Relaxed surfaces of Ge3Ga16Zn5As24 (P2)

Miller indices refer to the conventional cell with roughly a = 8.0 Å, b = 5.7 Å, c = 24.0 Å, beta = 89.8°. A slab's termination, or an adsorbate's site, needn't be the most stable one. Unless it was free, the lattice is the bulk crystal's, which may come from another functional.

A (001) slab (24 As, 16 Ga, 3 Ge and 5 Zn atoms), relaxed in r2SCAN with the first 24 atoms held:
48
Lattice="5.66 0 0 0 7.9942 0 0 0 35.9804" pbc="T T F"
As 1.189 4.002 5.596
As 1.337 7.976 5.552
Zn 2.456 2.023 6.136
Ga 2.453 5.974 6.215
Ga 0.095 7.991 7.638
As 4.252 1.965 7.722
Ge 0.027 3.966 7.718
As 4.292 5.992 7.786
Ga 2.835 1.986 9.74
Zn 2.841 5.992 9.736
As 1.433 7.965 9.748
As 1.444 4.01 9.754
Ge 0.009 0 11.747
Ga 0.011 3.997 11.747
As 4.233 5.992 11.726
As 4.233 2.003 11.768
As 1.433 0.03 13.747
As 1.444 3.984 13.74
Zn 2.841 2.002 13.758
Ga 2.835 6.008 13.754
As 4.236 2.012 15.74
Ge 0.002 4.016 15.739
Ga 0.023 0.015 15.758
As 4.231 6.017 15.776
As 1.444 0.005 17.727
As 1.412 4.047 17.74
Ga 2.814 2.023 17.759
Zn 2.842 6.021 17.781
Ga 0.029 0.02 19.74
Ga 5.635 4.031 19.745
As 4.247 6.03 19.746
As 4.234 2.021 19.758
As 1.43 0.028 21.735
As 1.436 4.028 21.71
Ga 2.844 2.017 21.795
Ga 2.867 6.037 21.778
Zn 0.044 0.025 23.74
Ga 0.002 4.03 23.711
As 4.275 2.01 23.763
As 4.267 6.043 23.77
As 1.513 0.029 25.693
As 1.483 4.026 25.697
Ga 2.924 2.027 25.84
Ga 2.922 6.026 25.848
Ga 5.375 0.03 27.283
Ga 5.337 4.025 27.299
As 4.176 2.023 27.969
As 4.18 6.03 27.973

A (001) slab with H added as an adsorbate (48 As, 32 Ga, 6 Ge, 1 H and 10 Zn atoms), relaxed in r2SCAN with the first 48 atoms held:
97
Lattice="5.66 7.9942 0 -5.66 7.9942 0 0 0 35.9804" pbc="T T F"
As -1.514 6.035 5.514
As 4.146 6.035 5.514
As -1.519 10.019 5.518
As 4.141 10.019 5.518
Ga -0.353 4.029 6.171
Ga -0.317 8.029 6.2
Ga 5.343 8.029 6.2
Ga -0.353 12.023 6.171
Ga -2.762 6.034 7.647
Ga 2.898 6.034 7.647
Ga -2.76 10.021 7.655
Ga 2.9 10.021 7.655
As 1.459 4.03 7.766
As -4.179 8.028 7.786
As 1.481 8.028 7.786
As 1.459 12.024 7.766
Zn 0.008 0.034 9.733
As -1.421 2.013 9.738
Ga -0.035 4.031 9.733
As -1.421 6.05 9.727
As 4.239 6.05 9.727
Zn 0.008 8.029 9.733
As -1.421 10.007 9.738
Ga -0.035 12.026 9.733
As 1.406 4.032 11.74
Ga -2.814 6.041 11.733
Ga 2.846 6.041 11.733
As -4.256 8.024 11.727
As 1.404 8.024 11.727
Ga -2.842 10.014 11.719
Ga 2.818 10.014 11.719
As 1.406 12.027 11.74
As -1.432 2.024 13.728
Ga -0.033 4.032 13.733
As -1.417 6.032 13.739
As 4.243 6.032 13.739
Ga -5.64 8.017 13.745
Ga 0.02 8.017 13.745
As -1.432 10.018 13.728
Ga -0.033 12.027 13.733
As 1.41 4.047 15.737
Zn -2.826 6.021 15.706
Zn 2.834 6.021 15.706
Ga -2.853 10.019 15.728
Ga 2.807 10.019 15.728
As 1.41 12.041 15.737
As -4.217 8.001 15.752
As 1.443 8.001 15.752
As -1.423 2.014 17.739
Ge 0.004 4.018 17.741
As -1.431 6.018 17.706
As 4.233 6.02 17.701
Ga -5.632 8.012 17.726
Ga 0.021 8.012 17.719
As -1.427 10.009 17.743
Ge 0.004 12.011 17.741
As 1.444 3.989 19.743
Ga -2.819 6.009 19.73
Ga 2.841 6.011 19.72
As -4.224 8.025 19.743
As 1.434 8.025 19.729
Zn -2.818 10 19.726
Zn 2.843 9.999 19.718
As 1.444 11.98 19.743
As -1.414 2.001 21.702
Ga 0.019 4.001 21.74
As 4.243 5.994 21.744
Ge 0.01 7.998 21.724
As -1.424 10 21.718
Ga 0.023 11.99 21.741
As -1.425 5.995 21.762
Ge -5.637 7.995 21.752
As 1.453 4.004 23.733
Zn 2.844 5.993 23.714
As 1.441 7.975 23.717
Ga -2.808 9.969 23.749
Ga 2.863 9.986 23.72
As 1.465 12.005 23.728
Zn -2.814 6.016 23.751
As -4.245 7.975 23.782
As -1.388 5.988 25.741
Ga 0.028 7.999 25.716
Ge 0.049 11.949 25.746
As -1.339 13.977 25.665
As -1.392 1.984 25.76
Ge 0.037 3.981 25.754
As -1.419 9.98 25.799
Ga -5.56 8.003 25.891
Ga 2.551 5.776 27.255
Ga -3.235 6.007 27.317
Zn -3.229 9.989 27.382
Zn 2.534 10.235 27.375
As 1.613 7.985 27.632
As 1.155 3.973 27.931
As 1.128 12.049 27.936
As -4.36 7.985 28.004
H 0.591 7.778 28.721

A (001) slab with H added as an adsorbate (48 As, 32 Ga, 6 Ge, 1 H and 10 Zn atoms), relaxed in r2SCAN with the first 48 atoms held:
97
Lattice="5.66 7.9942 0 -5.66 7.9942 0 0 0 35.9804" pbc="T T F"
As 1.189 4.002 5.596
As -4.323 7.976 5.552
As 1.337 7.976 5.552
As 1.189 11.996 5.596
Zn -3.204 10.017 6.136
Zn 2.456 10.017 6.136
Ga -3.206 5.974 6.215
Ga 2.453 5.974 6.215
Ga -5.565 7.991 7.638
Ga 0.095 7.991 7.638
Ge 0.027 3.966 7.718
As -1.408 9.959 7.722
As 4.252 9.959 7.722
Ge 0.027 11.96 7.718
As -1.368 5.992 7.786
As -1.368 13.986 7.786
Zn -2.819 5.992 9.736
Zn 2.841 5.992 9.736
As -4.227 7.965 9.748
As 1.433 7.965 9.748
Ga -2.825 9.98 9.74
Ga 2.835 9.98 9.74
As 1.444 4.01 9.754
As 1.444 12.004 9.754
Ga 0.011 3.997 11.747
As -1.427 5.992 11.726
As 4.233 5.992 11.726
Ge -5.651 7.994 11.747
Ge 0.009 7.994 11.747
Ga 0.011 11.991 11.747
As -1.427 9.997 11.768
As 4.233 9.997 11.768
As 1.444 3.984 13.74
As -4.227 8.024 13.747
As 1.433 8.024 13.747
As 1.444 11.978 13.74
Ga -2.825 6.008 13.754
Ga 2.835 6.008 13.754
Zn -2.819 9.997 13.758
Zn 2.841 9.997 13.758
As -1.424 2.012 15.74
Ge 0.002 4.016 15.739
As -1.424 10.007 15.74
Ge 0.002 12.011 15.739
As -1.429 6.017 15.776
As 4.231 6.017 15.776
Ga -5.637 8.01 15.758
Ga 0.023 8.01 15.758
As 1.408 4.046 17.742
As -4.218 7.999 17.725
As 1.439 8 17.729
As 1.412 12.041 17.739
Zn -2.817 6.021 17.784
Zn 2.837 6.021 17.776
Ga -2.846 10.017 17.76
Ga 2.814 10.015 17.76
Ga -0.033 4.029 19.745
As 4.243 6.03 19.737
Ga -5.632 8.014 19.736
Ga 0.025 8.015 19.742
Ga -0.031 12.025 19.739
As -1.418 6.03 19.753
As -1.432 10.017 19.763
As 4.228 10.013 19.764
As 1.417 4.029 21.721
Ga 2.85 6.04 21.745
As -4.239 8.02 21.738
As 1.428 12.024 21.709
Ga -2.799 6.04 21.775
As 1.409 8.019 21.75
Ga -2.834 10.011 21.787
Ga 2.825 10.003 21.788
Zn 0.021 0.031 23.714
Ga -0.041 4.028 23.705
As 4.255 6.047 23.74
Zn 0.012 8.016 23.74
Ga -0.033 12.019 23.68
As -1.406 2.002 23.767
As -1.422 6.042 23.793
As -1.403 10.006 23.765
As 1.421 4.006 25.727
Ga 2.799 6.022 25.686
As -4.152 8.034 25.686
As 1.455 8.042 25.738
As 1.464 12.009 25.684
Ga -2.749 10.038 25.809
Ga 2.905 10.012 25.811
Ga -2.758 6.02 25.859
Ga -0.37 4.052 27.338
Ga -0.336 7.993 27.32
Ga 5.45 8.25 27.295
Ga -0.257 11.799 27.317
As -1.257 14.023 27.62
As -1.555 6.027 28.026
As -1.58 9.967 28.028
As 4.085 10.061 28.025
H 3.488 6.039 28.817

A (001) slab with O added as an adsorbate (48 As, 32 Ga, 6 Ge, 1 O and 10 Zn atoms), relaxed in r2SCAN with the first 48 atoms held:
97
Lattice="5.66 7.9942 0 -5.66 7.9942 0 0 0 35.9804" pbc="T T F"
As -1.514 6.035 5.514
As 4.146 6.035 5.514
As -1.519 10.019 5.518
As 4.141 10.019 5.518
Ga -0.353 4.029 6.171
Ga -0.317 8.029 6.2
Ga 5.343 8.029 6.2
Ga -0.353 12.023 6.171
Ga -2.762 6.034 7.647
Ga 2.898 6.034 7.647
Ga -2.76 10.021 7.655
Ga 2.9 10.021 7.655
As 1.459 4.03 7.766
As -4.179 8.028 7.786
As 1.481 8.028 7.786
As 1.459 12.024 7.766
Zn 0.008 0.034 9.733
As -1.421 2.013 9.738
Ga -0.035 4.031 9.733
As -1.421 6.05 9.727
As 4.239 6.05 9.727
Zn 0.008 8.029 9.733
As -1.421 10.007 9.738
Ga -0.035 12.026 9.733
As 1.406 4.032 11.74
Ga -2.814 6.041 11.733
Ga 2.846 6.041 11.733
As -4.256 8.024 11.727
As 1.404 8.024 11.727
Ga -2.842 10.014 11.719
Ga 2.818 10.014 11.719
As 1.406 12.027 11.74
As -1.432 2.024 13.728
Ga -0.033 4.032 13.733
As -1.417 6.032 13.739
As 4.243 6.032 13.739
Ga -5.64 8.017 13.745
Ga 0.02 8.017 13.745
As -1.432 10.018 13.728
Ga -0.033 12.027 13.733
As 1.41 4.047 15.737
Zn -2.826 6.021 15.706
Zn 2.834 6.021 15.706
Ga -2.853 10.019 15.728
Ga 2.807 10.019 15.728
As 1.41 12.041 15.737
As -4.217 8.001 15.752
As 1.443 8.001 15.752
As -1.425 2.016 17.738
Ge 0.009 4.019 17.746
As -1.421 6.021 17.694
As 4.221 6.02 17.713
Ga -5.641 8.011 17.719
Ga 0.031 8.014 17.732
As -1.425 10.009 17.739
Ge 0 12.016 17.735
Ga -2.819 6.012 19.709
As -4.227 8.021 19.723
As 1.437 8.026 19.749
Zn -2.819 9.996 19.722
Zn 2.841 10.004 19.719
As 1.44 11.987 19.726
As 1.444 3.987 19.752
Ga 2.846 6.01 19.754
As -1.41 1.994 21.691
As -1.414 5.999 21.722
Ge -5.638 7.995 21.733
As -1.413 10.009 21.695
Ga 0.025 12.001 21.728
Ga 0.023 3.998 21.761
As 4.225 5.996 21.803
Ge 0.019 8.003 21.764
Zn -2.813 6.009 23.694
As -4.196 7.999 23.709
Ga 2.876 9.935 23.717
Ga -2.793 10.015 23.724
As 1.509 11.975 23.665
As 1.417 4.009 23.774
Zn 2.795 6.007 23.799
As 1.387 7.983 23.807
As -1.234 14.004 25.631
As -1.395 6.006 25.653
Ge 0.135 11.957 25.696
Ge -0.054 3.952 25.789
Ga -5.479 8.03 25.822
As 4.228 9.919 25.756
As -1.435 10.039 25.76
Ga 0.001 8.036 25.902
O 3.826 5.86 27.286
Ga -3.204 5.979 27.252
Zn 2.436 9.932 27.362
Zn -3.224 10.155 27.364
Ga 2.054 6.005 27.675
As 1.227 11.988 27.85
As -4.246 8.02 27.902
As 0.907 3.909 27.996
As 1.048 8.111 28.077

A (001) slab with O added as an adsorbate (48 As, 32 Ga, 6 Ge, 1 O and 10 Zn atoms), relaxed in r2SCAN with the first 48 atoms held:
97
Lattice="5.66 7.9942 0 -5.66 7.9942 0 0 0 35.9804" pbc="T T F"
As 1.189 4.002 5.596
As -4.323 7.976 5.552
As 1.337 7.976 5.552
As 1.189 11.996 5.596
Zn -3.204 10.017 6.136
Zn 2.456 10.017 6.136
Ga -3.206 5.974 6.215
Ga 2.453 5.974 6.215
Ga -5.565 7.991 7.638
Ga 0.095 7.991 7.638
Ge 0.027 3.966 7.718
As -1.408 9.959 7.722
As 4.252 9.959 7.722
Ge 0.027 11.96 7.718
As -1.368 5.992 7.786
As -1.368 13.986 7.786
Zn -2.819 5.992 9.736
Zn 2.841 5.992 9.736
As -4.227 7.965 9.748
As 1.433 7.965 9.748
Ga -2.825 9.98 9.74
Ga 2.835 9.98 9.74
As 1.444 4.01 9.754
As 1.444 12.004 9.754
Ga 0.011 3.997 11.747
As -1.427 5.992 11.726
As 4.233 5.992 11.726
Ge -5.651 7.994 11.747
Ge 0.009 7.994 11.747
Ga 0.011 11.991 11.747
As -1.427 9.997 11.768
As 4.233 9.997 11.768
As 1.444 3.984 13.74
As -4.227 8.024 13.747
As 1.433 8.024 13.747
As 1.444 11.978 13.74
Ga -2.825 6.008 13.754
Ga 2.835 6.008 13.754
Zn -2.819 9.997 13.758
Zn 2.841 9.997 13.758
As -1.424 2.012 15.74
Ge 0.002 4.016 15.739
As -1.424 10.007 15.74
Ge 0.002 12.011 15.739
As -1.429 6.017 15.776
As 4.231 6.017 15.776
Ga -5.637 8.01 15.758
Ga 0.023 8.01 15.758
As 1.409 4.046 17.74
As -4.21 7.999 17.722
As 1.431 8 17.739
Ga 2.804 10.015 17.749
As 1.41 12.042 17.739
Zn -2.817 6.02 17.783
Zn 2.829 6.023 17.769
Ga -2.845 10.017 17.761
Ga -0.036 4.026 19.736
As 4.239 6.034 19.729
Ga -5.643 8.015 19.715
As 4.224 10.011 19.743
Ga -0.036 12.029 19.736
As -1.42 6.029 19.758
Ga 0.022 8.015 19.763
As -1.433 10.017 19.769
As 1.425 4.037 21.698
Ga 2.849 6.046 21.741
As -4.243 8.021 21.713
As 1.424 12.012 21.699
Ga -2.815 6.036 21.779
As 1.395 8.02 21.793
Ga -2.838 10.01 21.797
Ga 2.825 10.001 21.76
Zn 0.008 0.025 23.694
As -1.368 2.039 23.699
Ga -0.019 4.076 23.684
Ga -0.02 11.977 23.685
As -1.375 14.007 23.705
As -1.46 6.046 23.81
Zn -0.026 8.02 23.792
As -1.454 10 23.805
As 1.613 8.023 25.641
As 1.404 4.091 25.691
As -4.223 8.022 25.662
As 1.404 11.953 25.692
Ga -2.868 5.989 25.847
Ga 2.99 5.993 25.775
Ga -2.867 10.054 25.84
Ga 2.994 10.052 25.767
Ga -0.393 4.079 27.319
O 1.017 8.026 27.316
Ga 5.311 8.024 27.264
Ga -0.394 11.96 27.32
Ga -0.751 8.025 27.692
As 4.145 6.016 27.948
As 4.138 10.028 27.946
As -1.806 5.898 28.065
As -1.815 10.147 28.063

A (001) slab (48 As, 32 Ga, 6 Ge and 10 Zn atoms), relaxed in r2SCAN with the first 48 atoms held:
96
Lattice="5.66 7.9942 0 -5.66 7.9942 0 0 0 35.9804" pbc="T T F"
As -1.514 6.035 5.514
As 4.146 6.035 5.514
As -1.519 10.019 5.518
As 4.141 10.019 5.518
Ga -0.353 4.029 6.171
Ga -0.317 8.029 6.2
Ga 5.343 8.029 6.2
Ga -0.353 12.023 6.171
Ga -2.762 6.034 7.647
Ga 2.898 6.034 7.647
Ga -2.76 10.021 7.655
Ga 2.9 10.021 7.655
As 1.459 4.03 7.766
As -4.179 8.028 7.786
As 1.481 8.028 7.786
As 1.459 12.024 7.766
Zn 0.008 0.034 9.733
As -1.421 2.013 9.738
Ga -0.035 4.031 9.733
As -1.421 6.05 9.727
As 4.239 6.05 9.727
Zn 0.008 8.029 9.733
As -1.421 10.007 9.738
Ga -0.035 12.026 9.733
As 1.406 4.032 11.74
Ga -2.814 6.041 11.733
Ga 2.846 6.041 11.733
As -4.256 8.024 11.727
As 1.404 8.024 11.727
Ga -2.842 10.014 11.719
Ga 2.818 10.014 11.719
As 1.406 12.027 11.74
As -1.432 2.024 13.728
Ga -0.033 4.032 13.733
As -1.417 6.032 13.739
As 4.243 6.032 13.739
Ga -5.64 8.017 13.745
Ga 0.02 8.017 13.745
As -1.432 10.018 13.728
Ga -0.033 12.027 13.733
As 1.41 4.047 15.737
Zn -2.826 6.021 15.706
Zn 2.834 6.021 15.706
Ga -2.853 10.019 15.728
Ga 2.807 10.019 15.728
As 1.41 12.041 15.737
As -4.217 8.001 15.752
As 1.443 8.001 15.752
As -1.424 2.015 17.74
Ge 0.005 4.019 17.742
As -1.428 6.019 17.701
As 4.232 6.019 17.701
Ga -5.634 8.012 17.727
Ga 0.026 8.012 17.727
As -1.424 10.009 17.74
Ge 0.005 12.013 17.742
As 1.444 3.988 19.738
Ga -2.818 6.011 19.727
Ga 2.843 6.011 19.728
As -4.224 8.025 19.736
As 1.436 8.025 19.736
Zn -2.816 9.999 19.726
Zn 2.845 9.999 19.726
As 1.443 11.981 19.738
As -1.417 2.003 21.705
Ga 0.026 3.995 21.747
As -1.418 5.994 21.745
As 4.243 5.994 21.747
As -1.418 9.997 21.705
Ga 0.027 11.99 21.748
Ge -5.637 7.998 21.752
Ge 0.021 7.999 21.751
As 1.463 4.006 23.724
Zn -2.807 6.006 23.735
Zn 2.848 6.007 23.732
Ga -2.793 9.973 23.744
Ga 2.868 9.975 23.744
As 1.464 12.001 23.724
As -4.231 7.975 23.761
As 1.429 7.977 23.758
As -1.358 5.996 25.688
As -1.362 13.99 25.687
As -1.394 1.975 25.771
Ge 0.045 3.974 25.761
As -1.394 9.967 25.77
Ge 0.044 11.967 25.761
Ga -5.566 7.993 25.87
Ga 0.098 7.994 25.869
Ga -3.195 5.976 27.262
Ga 2.468 5.976 27.268
Zn -3.202 10.029 27.347
Zn 2.458 10.02 27.349
As 1.197 4.011 27.887
As -4.299 7.979 27.937
As 1.355 7.977 27.943
As 1.201 12.005 27.884
